Relaxed surfaces of AuNa3O2 (P42/mnm)

Miller indices refer to the conventional cell with roughly a = 9.6 Å, c = 4.6 Å. A slab's termination, or an adsorbate's site, needn't be the most stable one. Unless it was free, the lattice is the bulk crystal's, which may come from another functional.

A (110) slab (8 Au, 24 Na and 16 O atoms), relaxed in r2SCAN:
48
Lattice="4.5659 0 0 0 13.6513 0 0 0 26.6099" pbc="T T F"
Na 2.283 2.238 7.396
Na 2.283 11.413 7.396
Na 0 4.174 7.645
Na 0 9.477 7.645
Au 0 0 7.728
O 0 1.998 7.727
O 0 11.653 7.727
O 2.283 4.616 7.816
O 2.283 9.036 7.816
Na 2.283 6.826 7.888
Au 2.283 4.547 9.833
Au 2.283 9.105 9.833
Na 0 2.004 9.945
Na 0 11.647 9.945
O 2.283 4.579 11.838
O 2.283 9.072 11.838
Na 2.283 6.826 11.974
Na 0 4.327 12.135
Na 0 9.324 12.135
O 0 2.001 12.186
O 0 11.65 12.186
Au 0 0 12.26
Na 2.283 2.284 12.412
Na 2.283 11.367 12.412
Na 2.283 4.541 14.197
Na 2.283 9.11 14.197
O 0 4.824 14.424
Au 0 6.826 14.35
O 0 8.827 14.424
Na 0 2.498 14.475
Na 0 11.153 14.475
Na 2.283 0 14.636
O 2.283 2.246 14.772
O 2.283 11.405 14.772
Na 0 4.822 16.665
Na 0 8.83 16.665
Au 2.283 2.279 16.777
Au 2.283 11.372 16.777
Na 2.283 0 18.722
O 2.283 2.21 18.794
O 2.283 11.441 18.794
O 0 4.827 18.883
Au 0 6.826 18.882
O 0 8.824 18.883
Na 0 2.651 18.965
Na 0 11 18.965
Na 2.283 4.587 19.214
Na 2.283 9.064 19.214

A (001) slab (12 Au, 36 Na and 24 O atoms), relaxed in r2SCAN:
72
Lattice="9.6529 0 0 0 9.6529 0 0 0 26.2348" pbc="T T F"
Na 3.51 3.51 7.227
Na 6.143 6.143 7.227
O 4.986 1.817 7.421
Au 6.459 3.194 7.435
O 7.836 4.667 7.421
O 1.817 4.986 7.421
Au 3.194 6.459 7.435
O 4.667 7.836 7.421
Na 3.467 0.119 7.455
Na 0.119 3.467 7.455
Na 9.534 6.186 7.455
Na 6.186 9.534 7.455
O 2.992 0.155 9.682
Na 4.942 1.5 9.702
Na 8.109 1.544 9.679
Au 1.603 1.603 9.655
O 0.155 2.992 9.682
Na 8.153 4.711 9.702
Na 1.5 4.942 9.702
O 9.497 6.661 9.682
Au 8.05 8.05 9.655
Na 1.544 8.109 9.679
Na 4.711 8.153 9.702
O 6.661 9.497 9.682
Na 3.375 0.13 11.966
O 4.985 1.834 11.986
Au 6.439 3.214 11.992
Na 3.314 3.314 12.012
Na 0.13 3.375 11.966
O 7.818 4.668 11.986
O 1.834 4.985 11.986
Na 6.339 6.339 12.012
Na 9.523 6.278 11.966
Au 3.214 6.439 11.992
O 4.668 7.818 11.986
Na 6.278 9.523 11.966
O 2.992 0.158 14.248
Na 8.14 1.513 14.222
Au 1.612 1.612 14.243
O 0.158 2.992 14.248
O 9.495 6.661 14.248
Au 8.04 8.04 14.243
Na 1.513 8.14 14.222
O 6.661 9.495 14.248
Na 4.957 1.452 14.269
Na 8.201 4.696 14.269
Na 1.452 4.957 14.269
Na 4.696 8.201 14.269
Na 3.327 0.115 16.533
Na 0.115 3.327 16.533
Na 9.538 6.326 16.533
Na 6.326 9.538 16.533
O 4.982 1.835 16.553
Au 6.43 3.223 16.58
Na 3.283 3.283 16.556
O 7.818 4.671 16.553
O 1.835 4.982 16.553
Au 3.223 6.43 16.58
Na 6.37 6.37 16.556
O 4.671 7.818 16.553
O 3.01 0.16 18.814
Na 4.945 1.359 18.78
Au 1.632 1.632 18.8
O 0.16 3.01 18.814
Na 8.294 4.708 18.78
Na 1.359 4.945 18.78
O 9.493 6.643 18.814
Au 8.021 8.021 18.8
Na 4.708 8.294 18.78
O 6.643 9.493 18.814
Na 8.337 1.316 19.008
Na 1.316 8.337 19.008
